Relaxed crystal structures

TlBaCoF6 (F-43m), relaxed in r2SCAN+U:
{"group": "F-43m", "cell": {"a": 8.167}, "sites": [["Tl", "4a", 0, 0, 0], ["Ba", "4b", 0.5, 0.5, 0.5], ["Co", "4c", 0.25, 0.25, 0.25], ["F", "24g", 0.0246, 0.25, 0.25]]}

BaAgCoF6 (F-43m), relaxed in r2SCAN+U:
{"group": "F-43m", "cell": {"a": 7.895}, "sites": [["Ag", "4a", 0, 0, 0], ["Ba", "4b", 0.5, 0.5, 0.5], ["Co", "4c", 0.25, 0.25, 0.25], ["F", "24g", 0.0177, 0.25, 0.25]]}

BaAgCoF6 (I-4), relaxed in r2SCAN+U:
{"group": "I-4", "cell": {"a": 5.583, "c": 7.963}, "sites": [["Ag", "2a", 0, 0, 0], ["Ba", "2b", 0, 0, 0.5], ["Co", "2c", 0, 0.5, 0.25], ["F", "4f", 0, 0.5, 0.0195], ["F", "8g", 0.2054, 0.2434, 0.2433]]}

BaAgCoF6 (R3), no spin, relaxed in r2SCAN+U:
{"group": "R3", "cell": {"a": 5.605, "c": 13.65}, "sites": [["Co", "3a", 0, 0, 0], ["Ag", "3a", 0, 0, 0.2497], ["Ba", "3a", 0, 0, 0.7493], ["F", "9b", 0.1727, 0.3076, 0.0775], ["F", "9b", 0.8142, 0.693, 0.9225]]}

TlRaCoF6 (F-43m), relaxed in r2SCAN+U:
{"group": "F-43m", "cell": {"a": 8.289}, "sites": [["Tl", "4a", 0, 0, 0], ["Ra", "4b", 0.5, 0.5, 0.5], ["Co", "4c", 0.25, 0.25, 0.25], ["F", "24g", 0.0277, 0.25, 0.25]]}

RaAgCoF6 (F-43m), relaxed in r2SCAN+U:
{"group": "F-43m", "cell": {"a": 8.044}, "sites": [["Ag", "4a", 0, 0, 0], ["Ra", "4b", 0.5, 0.5, 0.5], ["Co", "4c", 0.25, 0.25, 0.25], ["F", "24g", 0.0216, 0.25, 0.25]]}

BaAgCoF6 (P1), relaxed in r2SCAN+U:
{"group": "P1", "cell": {"a": 4.511, "b": 5.594, "c": 5.595, "alpha": 61.21, "beta": 89.5, "gamma": 89.77}, "sites": [["Ag", "1a", 0, 0, 0], ["Ba", "1a", 0.5315, 0.6746, 0.6695], ["Co", "1a", 0.2277, 0.3375, 0.3329], ["F", "1a", 0.0117, 0.5449, 0.9948], ["F", "1a", 0.0138, 0.9957, 0.4477], ["F", "1a", 0.458, 0.1507, 0.6685], ["F", "1a", 0.4608, 0.6709, 0.1965], ["F", "1a", 0.4762, 0.2068, 0.1534], ["F", "1a", 0.9997, 0.4508, 0.5383]]}

RbBaCoF6 (F-43m), relaxed in r2SCAN+U:
{"group": "F-43m", "cell": {"a": 8.138}, "sites": [["Rb", "4a", 0, 0, 0], ["Ba", "4b", 0.5, 0.5, 0.5], ["Co", "4c", 0.25, 0.25, 0.25], ["F", "24g", 0.0239, 0.25, 0.25]]}
